Relaxed point defects in InCdGeAlP4 (I-4)

Each is one defect in a periodic cell, named by the atoms that it adds and removes. Nearby atoms may have rearranged, and its site needn't be the most stable one. Unless it was free, the lattice is the bulk crystal's, which may come from another functional.

Si in place of one Al atom (Al5Cd6Ge6In6P24Si, charge -1), loosely relaxed in r2SCAN:
48
Lattice="2.8494 -8.5482 -5.5842 2.8494 8.5482 -5.5842 8.5482 -2.8494 5.5842" pbc="T T T"
In 5.713 -0.026 -11.081
Cd 5.704 -2.961 -8.328
Al 8.514 -0.023 -8.347
Cd 5.594 2.915 -8.247
P 7.112 -1.309 -6.973
P 4.206 -4.438 -6.934
P 4.241 1.218 -6.948
Ge 5.543 -5.873 -5.564
In 8.476 -2.993 -5.601
Ge 5.71 -0.015 -5.605
Ge 11.412 -0.038 -5.588
In 2.852 2.797 -5.504
P 7.089 1.462 -4.317
P 6.85 -4.357 -4.195
P 12.648 -4.376 -4.194
P 10.147 -1.491 -4.237
P 4.441 -1.382 -4.196
P 4.583 4.208 -4.132
P 4.27 -7.149 -3.937
Cd 8.554 -5.673 -2.855
Si 5.875 2.736 -2.916
Al 11.398 -2.904 -2.807
Al 5.718 -2.829 -2.842
Cd 8.604 -0.013 -2.835
Cd 2.932 0.07 -2.735
P 7.23 -7.361 -1.469
P 4.423 1.754 -1.536
P 7.162 4.046 -1.528
P 9.981 -9.836 -1.368
P 9.924 -4.092 -1.401
P 4.276 -4.047 -1.419
P 1.475 -1.579 -1.37
P 7.151 -1.573 -1.436
P 10.021 1.561 -1.395
In 5.802 -5.683 -0.17
In 5.71 0.07 -0.14
Ge 8.557 2.788 -0.051
In 11.383 -5.666 -0.023
Ge 2.912 -2.838 0.02
Ge 8.541 -2.821 -0.016
P 9.786 -7.129 1.398
P 7.303 -4.25 1.368
P 4.126 -1.355 1.363
P 7.282 1.429 1.35
P 9.773 -1.447 1.463
Cd 5.713 -2.8 2.734
Al 8.568 -5.671 2.789
Al 8.511 0.029 2.814

Si in place of one Al atom (Al5Cd6Ge6In6P24Si, charge -3), loosely relaxed in r2SCAN:
48
Lattice="2.8494 -8.5482 -5.5842 2.8494 8.5482 -5.5842 8.5482 -2.8494 5.5842" pbc="T T T"
In 5.692 -0.015 -11.073
Cd 5.735 -2.932 -8.273
Al 8.507 -0.075 -8.344
Cd 5.501 2.906 -8.188
P 4.245 -4.482 -6.91
P 7.192 -1.358 -6.918
P 4.109 1.264 -6.888
In 8.44 -3.104 -5.663
Ge 5.73 0.025 -5.655
In 2.857 -2.866 -5.572
Ge 11.357 -0.081 -5.595
Ge 5.557 -5.983 -5.518
In 2.823 2.833 -5.475
P 10.084 -1.531 -4.263
P 7.134 1.513 -4.298
P 6.847 -4.4 -4.184
P 4.471 -1.398 -4.202
P 12.636 -4.36 -4.149
P 4.58 4.238 -4.129
P 4.205 -7.177 -3.855
Si 5.935 2.794 -2.955
Al 5.729 -2.844 -2.858
Cd 8.572 -5.682 -2.843
Al 11.359 -2.858 -2.794
Cd 8.634 0.01 -2.836
Cd 2.993 0.095 -2.763
P 4.472 1.819 -1.584
P 7.223 -7.379 -1.484
P 7.21 4.064 -1.511
P 9.978 -9.832 -1.36
P 4.277 -4.059 -1.446
P 9.953 -4.12 -1.379
P 7.173 -1.582 -1.445
P 1.462 -1.518 -1.387
P 10.046 1.59 -1.368
In 5.819 -5.678 -0.236
In 5.704 0.083 -0.185
Ge 8.576 2.814 -0.059
Ge 2.875 -2.842 -0.034
Ge 8.566 -2.819 -0.02
P 7.298 -4.244 1.339
P 4.107 -1.345 1.308
P 7.296 1.429 1.34
P 9.74 -7.153 1.392
P 9.768 -1.443 1.484
Cd 5.71 -2.769 2.7
Al 8.562 -5.644 2.783
Al 8.512 0.034 2.83

Si in place of one Al atom (Al5Cd6Ge6In6P24Si, charge -2, atomic moments summing to 0.5 μB), loosely relaxed in r2SCAN:
48
Lattice="2.8494 -8.5482 -5.5842 2.8494 8.5482 -5.5842 8.5482 -2.8494 5.5842" pbc="T T T"
In 5.7 -0.025 -11.074
Cd 5.725 -2.94 -8.301
Al 8.515 -0.049 -8.347
Cd 5.551 2.908 -8.217
P 4.226 -4.455 -6.927
P 7.159 -1.331 -6.943
P 4.179 1.245 -6.912
In 8.464 -3.034 -5.631
Ge 11.391 -0.056 -5.592
Ge 5.718 0.003 -5.63
Ge 5.55 -5.92 -5.543
In 2.837 2.814 -5.497
P 7.102 1.487 -4.304
P 6.85 -4.371 -4.194
P 12.641 -4.367 -4.165
P 10.118 -1.504 -4.247
P 4.456 -1.39 -4.197
P 4.576 4.22 -4.136
P 4.24 -7.164 -3.898
Cd 8.564 -5.675 -2.858
Si 5.896 2.766 -2.934
Al 11.382 -2.876 -2.798
Al 5.72 -2.838 -2.849
Cd 8.618 0.002 -2.832
Cd 2.957 0.077 -2.748
P 4.444 1.779 -1.559
P 7.232 -7.367 -1.48
P 7.171 4.055 -1.513
P 9.982 -9.836 -1.366
P 4.275 -4.054 -1.429
P 9.934 -4.102 -1.394
P 1.467 -1.554 -1.377
P 7.163 -1.582 -1.442
P 10.036 1.573 -1.378
In 5.806 -5.689 -0.199
In 5.712 0.075 -0.162
Ge 8.568 2.803 -0.06
In 11.397 -5.685 -0.012
Ge 2.892 -2.841 -0.003
Ge 8.55 -2.825 -0.013
P 4.121 -1.353 1.334
P 7.292 1.428 1.342
P 9.772 -7.139 1.391
P 7.296 -4.253 1.357
P 9.771 -1.446 1.471
Cd 5.705 -2.793 2.726
Al 8.567 -5.666 2.786
Al 8.512 0.032 2.818

Si in place of one Al atom (Al15Cd16Ge16In16P64Si, charge +1), relaxed in r2SCAN:
128
Lattice="0 -11.3976 -11.1685 -11.3976 0 -11.1685 11.3976 0 -11.1685" pbc="T T T"
Al 2.844 -11.385 -30.701
P -1.402 -10.137 -29.315
Ge -0.036 -11.383 -27.891
In -2.872 -8.576 -27.918
Ge 0.034 -5.707 -27.892
P -4.47 -9.99 -26.508
P 1.222 -9.934 -26.457
P -1.224 -7.154 -26.458
Si -0.001 -8.544 -25.125
P -1.399 -9.767 -23.796
P 1.397 -7.323 -23.796
P -7.156 -9.792 -23.73
P 4.261 -9.796 -23.742
P -4.26 -7.291 -23.744
P -1.459 -4.074 -23.745
Ge 2.837 -8.58 -22.352
Ge -2.839 -8.509 -22.353
In -0.033 -5.674 -22.354
In -5.708 -11.396 -22.346
Ge 8.553 -8.547 -22.327
Ge 2.848 -2.844 -22.33
P -4.066 -9.956 -20.973
P 4.063 -7.134 -20.97
P -9.798 -9.955 -20.934
P 1.593 -9.96 -20.939
P 7.299 -9.948 -20.933
P -7.3 -7.139 -20.934
P -1.598 -7.126 -20.94
P -4.099 -4.255 -20.938
P 1.591 -4.262 -20.95
P -1.601 -1.429 -20.934
Cd -5.686 -8.552 -19.566
Cd -0.002 -8.542 -19.551
Cd 5.685 -8.536 -19.563
Al -2.839 -11.388 -19.546
Al 8.542 -11.393 -19.539
Al -8.542 -5.694 -19.54
Al -2.853 -5.687 -19.537
Al 2.837 -5.699 -19.545
Al 8.553 -5.705 -19.532
Cd 0.004 -2.833 -19.545
P -1.396 -10.145 -18.156
P 4.298 -10.146 -18.153
P -4.299 -6.945 -18.155
P 1.395 -6.944 -18.154
P 4.3 -4.456 -18.163
P -7.096 -4.449 -18.151
P -1.393 -4.447 -18.153
P -7.101 -10.14 -18.142
P -9.995 -6.951 -18.148
P 7.102 -6.95 -18.14
P -4.301 -1.242 -18.149
P 1.396 -1.214 -18.119
In -8.526 -8.515 -16.753
In -2.845 -8.543 -16.763
In 2.845 -8.546 -16.761
In -2.856 -2.854 -16.768
In 2.849 -2.854 -16.764
Ge -5.695 -11.393 -16.747
Ge 0.001 -11.389 -16.746
Ge -5.692 -5.69 -16.749
Ge -0.002 -5.701 -16.746
Ge 5.695 -5.697 -16.746
P -4.449 -9.982 -15.357
P 1.246 -9.98 -15.353
P -1.248 -7.108 -15.353
P 4.447 -7.104 -15.355
P 1.247 -4.288 -15.358
P 6.946 -4.282 -15.357
P 4.448 -1.406 -15.357
P -6.931 -7.1 -15.342
P -10.149 -4.27 -15.346
P -4.448 -4.286 -15.35
P -6.952 -1.407 -15.35
P -1.251 -1.421 -15.345
Cd -2.847 -11.389 -13.971
Cd 2.845 -11.39 -13.971
Al -5.682 -8.544 -13.953
Al -0.001 -8.544 -13.955
Al 5.681 -8.544 -13.953
Cd -8.545 -5.685 -13.991
Cd -2.846 -5.698 -13.97
Cd 2.845 -5.699 -13.97
Cd 8.535 -5.683 -13.951
Al 0.001 -2.862 -13.955
Al -5.7 -2.847 -13.958
Cd -2.856 -0.009 -13.988
Al 5.698 -2.843 -13.949
Cd 2.861 -0.003 -13.949
P -1.451 -9.791 -12.568
P -4.242 -7.298 -12.562
P 1.451 -7.299 -12.568
P -7.152 -4.098 -12.563
P -1.452 -4.097 -12.564
P 4.245 -4.097 -12.57
P -9.945 -1.596 -12.565
P -4.247 -1.597 -12.564
P 1.46 -1.617 -12.578
P 7.152 -1.593 -12.569
In -0.001 -11.39 -11.178
Ge 2.845 -8.544 -11.159
In -5.692 -5.697 -11.176
In 0.001 -5.701 -11.178
In 5.689 -5.688 -11.168
Ge -2.849 -2.85 -11.161
Ge 2.855 -2.854 -11.156
Ge 8.542 -2.837 -11.156
In 0.032 -0.019 -11.184
In 5.707 -0.002 -11.166
P -1.601 -7.135 -9.765
P -4.091 -4.259 -9.758
P 1.599 -4.261 -9.766
P -7.308 -1.434 -9.759
P -1.595 -1.429 -9.78
P 4.095 -1.434 -9.768
Cd 0.001 -8.544 -8.391
Cd -0.007 -2.857 -8.377
Cd -5.699 -2.846 -8.387
Cd 5.698 -2.844 -8.384
Al 2.85 -0.002 -8.368
P -1.397 -4.478 -6.952
P -4.3 -1.236 -6.996
P 1.392 -1.245 -6.985
In -2.85 -2.838 -5.597
In 2.855 -2.839 -5.602
Ge 5.691 -0.003 -5.579
P -1.251 -1.402 -4.192
Al -0.003 -2.827 -2.788
